Relaxed crystal structures

LaRu2CP (Cmcm), relaxed in r2SCAN:
{"group": "Cmcm", "cell": {"a": 3.979, "b": 10.968, "c": 7.158}, "sites": [["La", "4c", 0, 0.4519, 0.25], ["Ru", "8f", 0, 0.167, 0.0547], ["C", "4a", 0, 0, 0], ["P", "4c", 0, 0.7291, 0.25]]}

W4ReP5 (P-6m2), relaxed in r2SCAN:
{"group": "P-6m2", "cell": {"a": 3.24, "c": 15.802}, "sites": [["Re", "1a", 0, 0, 0], ["W", "2g", 0, 0, 0.1968], ["W", "2g", 0, 0, 0.3991], ["P", "2h", "1/3", "2/3", 0.0982], ["P", "2h", "1/3", "2/3", 0.2991], ["P", "1d", "1/3", "2/3", 0.5]]}

Mo4ReP5 (P-6m2), relaxed in r2SCAN:
{"group": "P-6m2", "cell": {"a": 3.243, "c": 15.744}, "sites": [["Re", "1a", 0, 0, 0], ["Mo", "2g", 0, 0, 0.1967], ["Mo", "2g", 0, 0, 0.399], ["P", "2h", "1/3", "2/3", 0.098], ["P", "2h", "1/3", "2/3", 0.2991], ["P", "1d", "1/3", "2/3", 0.5]]}

KLaRu4P4 (P4/mmm), relaxed in r2SCAN:
{"group": "P4/mmm", "cell": {"a": 4.03, "c": 11.722}, "sites": [["La", "1a", 0, 0, 0], ["K", "1d", 0.5, 0.5, 0.5], ["Ru", "4i", 0, 0.5, 0.2312], ["P", "2h", 0.5, 0.5, 0.1373], ["P", "2g", 0, 0, 0.3283]]}

BaIr2BP (P4/nmm), relaxed in r2SCAN:
{"group": "P4/nmm", "origin": 2, "cell": {"a": 3.956, "c": 11.947}, "sites": [["Ba", "2c", 0.25, 0.25, 0.2564], ["Ir", "2a", 0.75, 0.25, 0], ["P", "2c", 0.25, 0.25, 0.8917], ["Ir", "2b", 0.75, 0.25, 0.5], ["B", "2c", 0.25, 0.25, 0.561]]}

BaIr2BP (I4mm), relaxed in r2SCAN:
{"group": "I4mm", "cell": {"a": 3.94, "c": 12.063}, "sites": [["Ba", "2a", 0, 0, 0], ["Ir", "4b", 0, 0.5, 0.2479], ["P", "2a", 0, 0, 0.3518], ["B", "2a", 0, 0, 0.6784]]}

K2Ir4BP3 (P4mm), relaxed in r2SCAN:
{"group": "P4mm", "cell": {"a": 3.923, "c": 12.727}, "sites": [["K", "1a", 0, 0, 0], ["P", "1b", 0.5, 0.5, 0.1541], ["Ir", "2c", 0.5, 0, 0.2546], ["P", "1a", 0, 0, 0.3549], ["K", "1b", 0.5, 0.5, 0.5153], ["P", "1a", 0, 0, 0.6685], ["Ir", "2c", 0.5, 0, 0.7664], ["B", "1b", 0.5, 0.5, 0.8292]]}

K2Ir4BP3 (P4mm), relaxed in PBEsol:
{"group": "P4mm", "cell": {"a": 3.908, "c": 12.483}, "sites": [["K", "1a", 0, 0, 0], ["P", "1b", 0.5, 0.5, 0.1506], ["Ir", "2c", 0.5, 0, 0.2537], ["P", "1a", 0, 0, 0.3566], ["K", "1b", 0.5, 0.5, 0.5134], ["P", "1a", 0, 0, 0.6646], ["Ir", "2c", 0.5, 0, 0.7652], ["B", "1b", 0.5, 0.5, 0.8294]]}

BaIr2BP (P4/mmm), relaxed in r2SCAN:
{"group": "P4/mmm", "cell": {"a": 3.933, "c": 12.174}, "sites": [["Ba", "1a", 0, 0, 0], ["Ba", "1d", 0.5, 0.5, 0.5], ["Ir", "4i", 0, 0.5, 0.258], ["P", "2h", 0.5, 0.5, 0.1569], ["B", "2g", 0, 0, 0.3312]]}

La2Ru4BP3 (P4mm), relaxed in r2SCAN:
{"group": "P4mm", "cell": {"a": 4.016, "c": 10.664}, "sites": [["La", "1a", 0, 0, 0], ["P", "1b", 0.5, 0.5, 0.1412], ["Ru", "2c", 0.5, 0, 0.2523], ["P", "1a", 0, 0, 0.3597], ["La", "1b", 0.5, 0.5, 0.5112], ["P", "1a", 0, 0, 0.6631], ["Ru", "2c", 0.5, 0, 0.7644], ["B", "1b", 0.5, 0.5, 0.8358]]}

BaOs2P2 (I4/mmm), relaxed in r2SCAN:
{"group": "I4/mmm", "cell": {"a": 4.055, "c": 12.252}, "sites": [["Ba", "2a", 0, 0, 0], ["Os", "4d", 0, 0.5, 0.25], ["P", "4e", 0, 0, 0.3434]]}

SrRh2BP (P4/nmm), relaxed in r2SCAN:
{"group": "P4/nmm", "origin": 2, "cell": {"a": 3.926, "c": 11.068}, "sites": [["Sr", "2c", 0.25, 0.25, 0.2595], ["Rh", "2a", 0.75, 0.25, 0], ["P", "2c", 0.25, 0.25, 0.8832], ["Rh", "2b", 0.75, 0.25, 0.5], ["B", "2c", 0.25, 0.25, 0.5675]]}
